Relaxed surfaces of AgLiF4 (P21/c)

Miller indices refer to the conventional cell with roughly a = 5.3 Å, b = 4.8 Å, c = 6.2 Å, beta = 114.5°. A slab's termination, or an adsorbate's site, needn't be the most stable one. Unless it was free, the lattice is the bulk crystal's, which may come from another functional.

A (001) slab (4 Ag, 16 F and 4 Li atoms), relaxed in r2SCAN+rVV10:
24
Lattice="4.7303 0 0 0 5.3619 0 0 0 24.8116" pbc="T T F"
F 3.222 4.806 7.33
F 3.879 2.069 7.54
Ag 2.399 0.986 8.095
Li 4.565 3.651 8.299
F 0.906 5.256 8.629
F 1.563 2.513 8.967
F 3.912 3.831 10.124
F 3.243 1.078 10.458
Li 2.34 2.67 10.948
Ag 0.013 0.005 10.98
F 1.512 4.289 11.497
F 0.823 1.52 11.875
F 3.188 2.786 12.937
F 3.877 0.016 13.314
Ag 2.378 4.3 13.832
Li 4.705 1.635 13.863
F 0.878 3.227 14.354
F 1.547 0.474 14.687
F 3.928 1.792 15.844
F 3.271 4.412 16.183
Li 2.2 0.654 16.513
Ag 0.033 3.319 16.717
F 1.513 2.236 17.272
F 0.857 4.862 17.482

A (001) slab (6 Ag, 24 F and 6 Li atoms), relaxed in r2SCAN+rVV10 with the first 16 atoms held:
36
Lattice="4.7303 0 0 0 5.3619 0 0 0 30.5112" pbc="T T F"
F 1.5 4.282 11.492
F 0.813 1.497 11.912
F 3.178 2.808 12.9
F 3.865 0.024 13.32
Li 0 1.624 13.831
Ag 2.365 4.305 13.831
F 0.865 3.225 14.342
F 1.552 0.441 14.762
F 3.917 1.752 15.749
F 3.23 4.329 16.17
Li 2.365 0.568 16.68
Ag 0 3.249 16.68
F 1.5 2.169 17.191
F 0.813 4.746 17.612
F 3.178 0.695 18.599
F 3.865 3.273 19.019
F 3.215 4.804 7.334
F 3.87 2.067 7.546
Ag 2.391 0.983 8.103
Li 4.559 3.65 8.298
F 0.901 5.252 8.639
F 1.554 2.508 8.977
F 3.899 3.831 10.119
F 3.233 1.075 10.469
Li 2.342 2.669 10.962
Ag 0 5.36 10.989
Ag 2.365 2.195 19.522
Li 4.707 4.885 19.549
F 0.868 1.118 20.042
F 1.534 3.723 20.392
F 3.919 5.046 21.534
F 3.266 2.303 21.872
Li 2.194 3.904 22.213
Ag 0.026 1.209 22.408
F 1.505 0.125 22.965
F 0.85 2.75 23.177
